Relaxed point defects in MgCdSe2 (Pna21)

Each is one defect in a periodic cell, named by the atoms that it adds and removes. Nearby atoms may have rearranged, and its site needn't be the most stable one. Unless it was free, the lattice is the bulk crystal's, which may come from another functional.

Cd in place of one Se atom (Cd13Mg12Se23, charge +4), relaxed in r2SCAN+rVV10:
48
Lattice="-7.3784 0 6.9288 0 -8.5073 6.9288 7.3784 8.5073 6.9288" pbc="T T T"
Mg -0.988 -1.503 3.511
Se -0.768 -0.77 5.902
Se -0.423 3.162 6.057
Se 3.155 5.172 6.099
Se -0.548 -5.313 6.248
Se 3.125 1.007 6.272
Se -4.362 1.165 6.257
Cd 0.52 -2.812 6.704
Mg 0.695 1.056 6.924
Cd -3.184 -1.125 7.051
Mg 4.308 3.142 7.088
Cd 1.78 -5.347 7.805
Se 0.701 -3.234 9.424
Se -3.295 3.145 9.43
Se -3.235 -5.305 9.482
Se 0.511 0.943 9.454
Se 4.121 7.314 9.533
Se -6.746 -3.164 9.573
Se 4.179 3.188 9.63
Se 0.492 5.248 9.639
Se -2.987 -1.296 9.662
Se 4.212 -1.156 9.695
Cd -4.258 -7.501 10.436
Mg -0.542 -1.126 10.444
Cd 6.663 3.234 10.365
Mg 2.91 5.241 10.431
Cd -0.974 -4.861 10.54
Mg -4.398 -3.263 10.497
Mg 3.065 -3.239 10.528
Cd 2.949 1.02 10.507
Cd -0.579 3.054 10.53
Cd -3.68 0.93 10.724
Se -0.554 -1.066 12.997
Se 3.143 5.233 12.971
Se -4.261 -3.347 13.066
Se 2.976 1.11 13.148
Se -0.681 3.021 13.148
Se -0.606 7.377 13.082
Mg -2.754 -5.368 13.808
Cd 4.242 -1.075 13.798
Mg 4.299 3.145 13.848
Cd 0.659 5.18 13.818
Cd 0.726 -3.14 13.958
Cd -2.974 -1.165 14.024
Mg 0.59 0.985 14.026
Se 0.497 0.919 16.716
Mg -0.794 -1.277 17.453
Mg 0.543 0.975 19.409

Cd in place of one Se atom (Cd13Mg12Se23, charge -2), relaxed in r2SCAN+rVV10:
48
Lattice="-7.3784 0 6.9288 0 -8.5073 6.9288 7.3784 8.5073 6.9288" pbc="T T T"
Se 0.657 0.702 2.568
Mg -0.607 -1.259 3.478
Se -0.608 -0.982 5.991
Se -0.645 -5.37 6.135
Se -4.387 1.148 6.236
Se 3 1.14 6.166
Se 3.241 5.3 6.344
Se -0.839 3.029 6.411
Cd -3.047 -1.022 6.991
Mg 0.569 1.048 6.998
Mg 4.361 3.147 7.01
Cd 0.615 -3.073 7.111
Se 0.618 5.398 9.431
Se -3.124 -5.336 9.494
Se -6.671 -3.28 9.596
Se -2.814 -1.104 9.64
Se 4.441 -0.963 9.587
Se 0.55 1.185 9.552
Se 4.276 3.28 9.561
Cd 0.736 -3.484 9.686
Se -3.423 3.457 9.663
Se 4.312 7.407 9.74
Mg -4.191 -3.186 10.331
Cd -0.787 3.398 10.301
Cd -4.265 1.03 10.426
Cd 3.039 1.109 10.431
Mg 2.938 5.316 10.393
Cd -4.349 -7.402 10.513
Mg -0.277 -0.998 10.475
Cd 6.749 3.089 10.467
Cd -0.601 -5.605 10.551
Mg 3.145 -2.767 10.777
Cd 0.626 -3.369 12.471
Se -4.296 -3.203 12.867
Se -0.614 -0.997 13.027
Se -0.643 3.114 13.009
Se 3.114 5.294 12.982
Se -0.591 7.48 12.981
Se 3.044 1.135 13.091
Cd -3.104 -1.082 13.848
Mg -6.821 -7.444 13.916
Mg 0.611 1.047 13.868
Mg 4.328 3.21 13.876
Cd 0.606 5.286 13.877
Mg -3.24 -5.213 14.021
Cd 4.345 -0.966 14.04
Se 0.598 0.982 16.424
Mg -0.524 -1.118 17.337

Cd in place of one Se atom (Cd13Mg12Se23, charge -4), relaxed in r2SCAN+rVV10:
48
Lattice="-7.3784 0 6.9288 0 -8.5073 6.9288 7.3784 8.5073 6.9288" pbc="T T T"
Se 0.484 0.568 2.339
Mg -0.563 -1.374 3.505
Se 3.173 5.281 5.875
Se -0.427 -1.087 6.018
Se -0.476 -5.293 6.118
Se -4.282 1.013 6.169
Se 2.974 1.21 6.171
Se -0.651 3.054 6.327
Mg 4.262 3.288 6.956
Mg -2.844 -5.271 7.077
Cd -2.82 -1.08 7.141
Mg 0.576 1.022 7.064
Cd 1.119 -3.142 7.332
Se -3.207 3.414 9.439
Cd -0.495 -3.132 9.456
Se 4.289 3.224 9.54
Se 0.694 5.373 9.458
Se -2.999 -5.535 9.584
Se -6.454 -3.3 9.61
Se 4.215 -1.169 9.615
Se 0.573 1.098 9.643
Se 4.368 7.223 9.625
Se -3.202 -0.653 9.735
Mg 2.49 -3.181 10.059
Mg -3.742 -3.152 10.191
Cd -0.691 3.356 10.327
Cd -4.347 -7.58 10.421
Cd -0.151 -5.608 10.442
Cd -4.674 1.442 10.417
Cd 6.817 3.163 10.44
Cd 3.085 1.031 10.498
Mg 2.986 5.25 10.476
Mg -0.8 -0.785 10.703
Cd 0.474 -3.174 12.131
Se -4.016 -3.203 12.739
Se -0.603 7.457 12.866
Se -0.65 3.217 13.061
Se 3.222 5.274 13.061
Se 3.141 1.19 13.163
Se -0.58 -0.837 13.255
Mg -6.756 -7.48 13.715
Mg -3.075 -5.328 13.808
Cd 4.276 -1.147 13.886
Cd -3.114 -0.991 13.895
Mg 0.682 1.215 13.934
Cd 0.674 5.375 13.909
Se 0.511 0.936 16.466
Mg -0.68 -1.217 17.218

Cd in place of one Se atom (Cd13Mg12Se23, charge +3, atomic moments summing to 0.5 μB), relaxed in r2SCAN+rVV10:
48
Lattice="-7.3784 0 6.9288 0 -8.5073 6.9288 7.3784 8.5073 6.9288" pbc="T T T"
Mg -0.886 -1.508 3.575
Se -0.663 -0.937 5.995
Se -0.563 3.097 6.075
Se 3.124 5.211 6.067
Se -0.561 -5.358 6.249
Se 3.052 1.092 6.231
Se -4.407 1.154 6.287
Cd 0.657 -3.013 6.845
Cd -3.136 -1.108 6.984
Mg 0.627 1.043 6.966
Mg 4.299 3.185 7.045
Cd 1.439 -6.002 8.399
Se -3.231 3.245 9.426
Se -3.1 -5.29 9.504
Se 0.68 -3.128 9.522
Se 0.518 0.971 9.5
Se -6.692 -3.179 9.55
Se -3.042 -1.166 9.615
Se 4.242 -1.088 9.622
Se 4.209 3.214 9.596
Se 0.552 5.264 9.582
Se 4.217 7.355 9.579
Cd -0.687 -5.17 10.437
Mg -4.305 -3.224 10.442
Cd 6.681 3.257 10.4
Mg 2.956 5.271 10.417
Cd -4.212 -7.444 10.458
Mg 3.072 -3.153 10.478
Mg -0.616 -1.079 10.472
Cd 2.968 1.052 10.505
Cd -0.634 3.108 10.481
Cd -3.872 1.034 10.65
Se -4.237 -3.256 12.975
Se -0.56 -1.038 13.023
Se 3.14 5.23 12.966
Se -0.645 7.347 12.985
Se -0.684 3.04 13.119
Se 2.986 1.12 13.151
Mg -2.952 -5.289 13.771
Cd 4.239 -1.069 13.839
Cd 0.649 5.201 13.804
Cd 0.654 -3.212 13.871
Cd -3.032 -1.093 13.925
Mg 4.314 3.152 13.866
Mg 0.591 1.016 14.01
Se 0.549 0.955 16.7
Mg -0.758 -1.256 17.346
Mg 0.533 0.961 19.404

Cd in place of one Se atom (Cd13Mg12Se23, charge -3, atomic moments summing to 0.4 μB), relaxed in r2SCAN+rVV10:
48
Lattice="-7.3784 0 6.9288 0 -8.5073 6.9288 7.3784 8.5073 6.9288" pbc="T T T"
Se 0.522 0.577 2.304
Mg -0.622 -1.296 3.499
Se -0.484 -1.089 6.015
Se 3.108 5.277 5.971
Se -0.551 -5.312 6.085
Se -4.321 1.085 6.085
Se 2.934 1.156 6.12
Se -0.677 3.007 6.296
Mg 4.24 3.226 6.92
Cd -2.939 -1.028 6.961
Mg 0.552 0.992 7.086
Cd 0.939 -3.215 7.257
Se 0.68 5.393 9.355
Se -2.767 -5.242 9.549
Se -3.132 3.243 9.471
Se 4.236 3.211 9.501
Se -6.615 -3.279 9.567
Se -3.09 -0.933 9.626
Se 4.337 7.325 9.606
Cd -0.069 -3.062 9.681
Se 4.209 -1.223 9.669
Se 0.58 1.077 9.657
Cd -4.156 -7.332 10.328
Mg 2.696 -3.37 10.275
Mg -4.106 -3.209 10.278
Cd -4.526 1.158 10.345
Cd -0.608 3.369 10.315
Cd 6.734 3.138 10.408
Mg 2.967 5.297 10.388
Cd 0.262 -5.592 10.539
Cd 3.087 1.01 10.506
Mg -0.791 -0.755 10.798
Cd 0.398 -3.119 12.431
Se -4.122 -3.231 12.825
Se -0.624 7.467 12.804
Se -0.677 3.23 13.036
Se 3.164 5.281 12.977
Se 3.106 1.188 13.169
Se -0.682 -0.759 13.344
Mg -6.787 -7.479 13.668
Mg -3.08 -5.336 13.839
Cd 4.302 -1.121 13.87
Mg 4.455 3.253 13.948
Cd 0.639 5.394 13.851
Cd -3.227 -1.014 13.966
Mg 0.665 1.264 13.97
Se 0.64 1.003 16.505
Mg -0.636 -1.163 17.142

One interstitial Mg atom (Cd24Mg25Se48, charge +2), relaxed in r2SCAN+rVV10:
97
Lattice="-7.3784 -8.5073 -6.9288 -7.3784 8.5073 -6.9288 14.7568 0 -6.9288" pbc="T T T"
Se 0.654 1.141 -18.373
Mg 3.103 -3.201 -17.356
Mg -0.562 -1.038 -17.389
Cd -4.329 1.039 -17.33
Cd 3.136 0.99 -17.27
Se 3.182 -3.254 -14.805
Se -4.233 -3.227 -14.767
Se -7.946 -1 -14.777
Se -0.512 -0.997 -14.838
Se 3.105 5.252 -14.786
Se -4.256 1.093 -14.688
Se 3.033 1.148 -14.67
Se -0.629 3.153 -14.655
Mg 4.362 -5.314 -13.875
Cd 0.676 -3.185 -13.918
Cd -2.984 -1.083 -13.86
Cd -10.437 -1.029 -13.909
Mg -6.676 1.042 -13.927
Mg 0.613 1.069 -13.852
Mg -3.064 3.195 -13.866
Mg 4.323 3.208 -13.853
Cd 4.243 -1.049 -13.837
Cd 0.637 5.332 -13.825
Se 0.596 -7.525 -11.367
Se 8.093 -3.254 -11.356
Se -6.784 1.038 -11.373
Se -10.569 3.237 -11.44
Se -3.09 -5.254 -11.294
Se 4.222 -5.269 -11.332
Se 0.679 -3.095 -11.266
Se -10.412 -1.126 -11.268
Se 0.61 1.023 -11.301
Se 7.978 1.016 -11.34
Se -3.076 3.249 -11.311
Se 4.297 3.246 -11.304
Se -6.703 -3.127 -11.186
Se -3.029 -1.12 -11.197
Se 4.386 -1.111 -11.212
Se 0.693 5.376 -11.189
Se 8.059 5.377 -11.23
Se 4.394 7.414 -11.226
Cd -0.555 -5.306 -10.539
Mg 6.813 -1.072 -10.459
Mg -7.981 -1.031 -10.509
Cd -7.974 -5.306 -10.409
Mg -4.281 -3.194 -10.39
Mg 3.081 -3.164 -10.417
Mg 10.515 -3.13 -10.381
Mg -0.597 -1.044 -10.416
Cd -4.293 1.079 -10.431
Cd 3.097 1.07 -10.378
Cd 10.455 1.085 -10.417
Cd -7.937 3.198 -10.441
Cd -0.589 3.2 -10.381
Cd 6.776 3.195 -10.387
Mg -4.277 5.318 -10.433
Mg 3.129 5.334 -10.397
Mg -0.593 7.44 -10.41
Cd 6.623 -5.313 -10.324
Se -8.064 -0.811 -7.954
Se -0.43 -5.351 -7.875
Se 3.211 -3.206 -7.866
Se -0.576 -1.011 -7.851
Se 6.87 -1.02 -7.911
Se -4.229 5.281 -7.87
Se -8.034 7.31 -7.935
Se -4.302 -3.337 -7.764
Se -4.317 1.117 -7.774
Se 10.476 1.138 -7.772
Se -8.043 3.151 -7.809
Se -4.387 -7.278 -7.684
Se -7.879 -5.362 -7.677
Se 3.064 1.114 -7.728
Se 6.753 3.145 -7.744
Se -0.612 3.152 -7.73
Cd -6.89 -2.905 -7.157
Mg -6.878 -7.696 -7.122
Mg -2.771 -5.329 -7.103
Cd 0.735 -3.134 -6.988
Cd -3.061 -1.066 -6.959
Mg -6.725 1.138 -6.961
Mg 8.037 1.065 -6.994
Mg -3.037 3.194 -6.956
Cd 11.642 -1.072 -6.93
Cd 4.4 -1.026 -6.933
Mg 0.631 1.065 -6.94
Mg 4.317 3.198 -6.942
Cd -6.69 5.249 -6.939
Cd 0.658 5.332 -6.932
Mg -5.555 -5.287 -5.837
Se 0.59 1.014 -4.359
Se -3.072 3.243 -4.386
Se 0.673 -3.146 -4.34
Se -3.035 -1.09 -4.32
Se 4.354 -1.092 -4.269
Mg -0.607 -1.088 -3.556
Cd 3.08 1.084 -3.489

One interstitial Cd atom (Cd25Mg24Se48, charge +2), relaxed in r2SCAN+rVV10:
97
Lattice="-7.3784 -8.5073 -6.9288 -7.3784 8.5073 -6.9288 14.7568 0 -6.9288" pbc="T T T"
Se 0.614 1.092 -18.321
Mg -0.605 -1.07 -17.355
Mg 3.074 -3.211 -17.338
Cd -4.347 1.043 -17.324
Cd 3.119 0.968 -17.236
Se 3.139 -3.254 -14.788
Se -4.258 -3.23 -14.759
Se -7.959 -1.003 -14.768
Se -0.545 -1.01 -14.811
Se 3.084 5.247 -14.764
Se -4.28 1.094 -14.682
Se 3.01 1.14 -14.641
Se -0.647 3.145 -14.644
Mg 4.313 -5.319 -13.872
Cd 0.637 -3.193 -13.881
Cd -10.442 -1.053 -13.892
Cd -3.022 -1.081 -13.851
Mg -6.692 1.034 -13.906
Mg -3.083 3.191 -13.861
Cd 4.227 -1.061 -13.825
Mg 0.582 1.055 -13.841
Mg 4.292 3.203 -13.831
Cd 0.608 5.329 -13.823
Se -6.795 1.026 -11.351
Se -10.539 3.231 -11.376
Se 0.573 -7.517 -11.34
Se -3.118 -5.262 -11.295
Se 4.213 -5.272 -11.328
Se 8.053 -3.21 -11.303
Se 0.58 1.016 -11.296
Se 7.948 1.015 -11.323
Se -3.096 3.247 -11.307
Se 4.26 3.239 -11.289
Se -6.723 -3.137 -11.186
Se 0.651 -3.115 -11.236
Se -10.427 -1.138 -11.25
Se -3.045 -1.121 -11.189
Se 4.35 -1.119 -11.202
Se 0.662 5.371 -11.188
Se 8.032 5.365 -11.208
Se 4.36 7.405 -11.207
Cd -0.602 -5.315 -10.498
Mg -7.993 -1.043 -10.498
Cd -7.998 -5.314 -10.427
Mg -4.298 -3.195 -10.403
Mg 3.057 -3.178 -10.408
Mg 10.493 -3.128 -10.351
Mg -0.612 -1.056 -10.407
Mg 6.764 -1.05 -10.426
Cd -4.299 1.075 -10.415
Cd 3.063 1.059 -10.376
Cd 10.423 1.078 -10.397
Cd -7.92 3.191 -10.403
Cd -0.612 3.195 -10.381
Cd 6.737 3.19 -10.376
Mg -4.29 5.313 -10.417
Mg 3.091 5.327 -10.389
Mg -0.61 7.44 -10.404
Cd 6.612 -5.316 -10.315
Se 3.182 -3.216 -7.858
Se 6.832 -1.019 -7.883
Se -8.074 -0.834 -7.935
Se -4.257 5.278 -7.855
Se -8.054 7.317 -7.911
Se -0.453 -5.353 -7.838
Se -4.285 -3.301 -7.781
Se -0.583 -1.014 -7.842
Se -4.342 1.121 -7.76
Se 10.437 1.127 -7.755
Se -8.067 3.142 -7.779
Se -4.385 -7.303 -7.697
Se -7.942 -5.373 -7.703
Se 3.039 1.11 -7.727
Se -0.641 3.147 -7.727
Se 6.727 3.142 -7.735
Mg -6.894 -7.686 -7.094
Mg -2.793 -5.321 -7.066
Cd -6.893 -2.932 -7.145
Cd 0.716 -3.13 -6.957
Mg 7.999 1.066 -6.965
Cd 11.618 -1.075 -6.909
Cd -3.058 -1.034 -6.94
Cd 4.354 -1.035 -6.926
Mg -6.749 1.126 -6.94
Mg 0.612 1.067 -6.936
Mg -3.061 3.195 -6.943
Mg 4.294 3.192 -6.942
Cd -6.717 5.245 -6.914
Cd 0.635 5.32 -6.933
Cd -5.557 -5.288 -5.848
Se 0.565 1.005 -4.358
Se -3.104 3.235 -4.373
Se 0.657 -3.143 -4.312
Se -3.057 -1.096 -4.301
Se 4.335 -1.098 -4.26
Mg -0.63 -1.09 -3.534
Cd 3.056 1.074 -3.503

One Cd vacancy (Cd23Mg24Se48, charge -2), loosely relaxed in r2SCAN+rVV10:
95
Lattice="-7.3784 -8.5073 -6.9288 -7.3784 8.5073 -6.9288 14.7568 0 -6.9288" pbc="T T T"
Se 0.565 1.022 -18.211
Mg 3.102 -3.195 -17.294
Mg -0.599 -1.052 -17.321
Cd -4.306 1.081 -17.321
Cd 3.057 1.067 -17.315
Se -4.263 -3.239 -14.77
Se -7.948 -1.023 -14.767
Se -0.573 -1.019 -14.751
Se 3.132 5.273 -14.771
Se 3.147 -3.228 -14.737
Se -4.349 1.11 -14.655
Se -0.656 3.133 -14.663
Se 3.047 1.099 -14.65
Mg 4.418 -5.31 -13.877
Cd 4.5 -1.047 -13.911
Mg 0.622 1.069 -13.862
Mg -3.075 3.19 -13.859
Mg 4.303 3.185 -13.872
Cd 0.64 5.309 -13.88
Cd 0.67 -3.19 -13.847
Cd -3.061 -1.064 -13.83
Cd -10.441 -1.042 -13.823
Mg -6.781 1.061 -13.843
Se 8.036 -3.13 -11.373
Se 0.567 -7.492 -11.292
Se -3.133 -5.26 -11.287
Se 4.278 -5.27 -11.287
Se -6.812 1.002 -11.288
Se 0.571 1.009 -11.292
Se 7.948 1 -11.296
Se -10.5 3.249 -11.292
Se -3.131 3.231 -11.293
Se 4.261 3.24 -11.297
Se -6.732 -3.155 -11.186
Se 0.647 -3.142 -11.182
Se -10.392 -1.114 -11.173
Se -3.046 -1.126 -11.181
Se 4.354 -1.114 -11.21
Se 0.651 5.364 -11.208
Se 8.041 5.365 -11.178
Se 4.343 7.395 -11.199
Cd -0.65 -5.312 -10.365
Cd 6.829 -5.195 -10.429
Mg 3.096 -3.187 -10.409
Mg 10.35 -3.18 -10.44
Mg 6.819 -1.164 -10.435
Mg -0.621 -1.068 -10.367
Cd 3.077 1.037 -10.393
Cd 10.442 1.056 -10.389
Cd -8.031 3.175 -10.369
Cd -0.636 3.189 -10.388
Cd 6.766 3.169 -10.392
Mg -4.305 5.317 -10.383
Mg 3.08 5.319 -10.4
Mg -0.613 7.439 -10.394
Mg -4.323 -3.194 -10.268
Mg -7.967 -1.081 -10.265
Cd -4.336 1.045 -10.342
Cd -8.007 -5.306 -10.186
Se -4.452 -3.259 -7.775
Se 3.107 -3.238 -7.831
Se -7.815 -1.173 -7.77
Se -0.587 -1.001 -7.811
Se 6.807 -1.011 -7.837
Se -4.245 5.268 -7.821
Se -7.927 7.505 -7.815
Se -4.346 -7.389 -7.711
Se -0.669 -5.373 -7.712
Se -4.329 1.109 -7.7
Se 3.03 1.119 -7.726
Se 10.419 1.138 -7.721
Se -8.013 3.128 -7.711
Se -0.65 3.146 -7.738
Se 6.724 3.15 -7.724
Se -7.934 -5.212 -7.617
Mg -3.148 -5.221 -6.955
Cd -3.141 -1.188 -6.951
Mg -6.802 0.96 -6.961
Mg -6.819 -7.339 -6.937
Cd 0.606 -3.186 -6.915
Cd 4.325 -1.06 -6.923
Cd 11.704 -1.045 -6.943
Mg 0.598 1.067 -6.903
Mg 7.994 1.066 -6.932
Mg -3.076 3.177 -6.899
Mg 4.297 3.194 -6.916
Cd -6.748 5.313 -6.913
Cd 0.629 5.312 -6.876
Se 0.553 1.034 -4.35
Se 0.646 -3.146 -4.252
Se -3.036 -1.119 -4.261
Se 4.333 -1.108 -4.262
Se -3.09 3.239 -4.345
Mg -0.623 -1.055 -3.452
Cd 3.032 1.072 -3.428
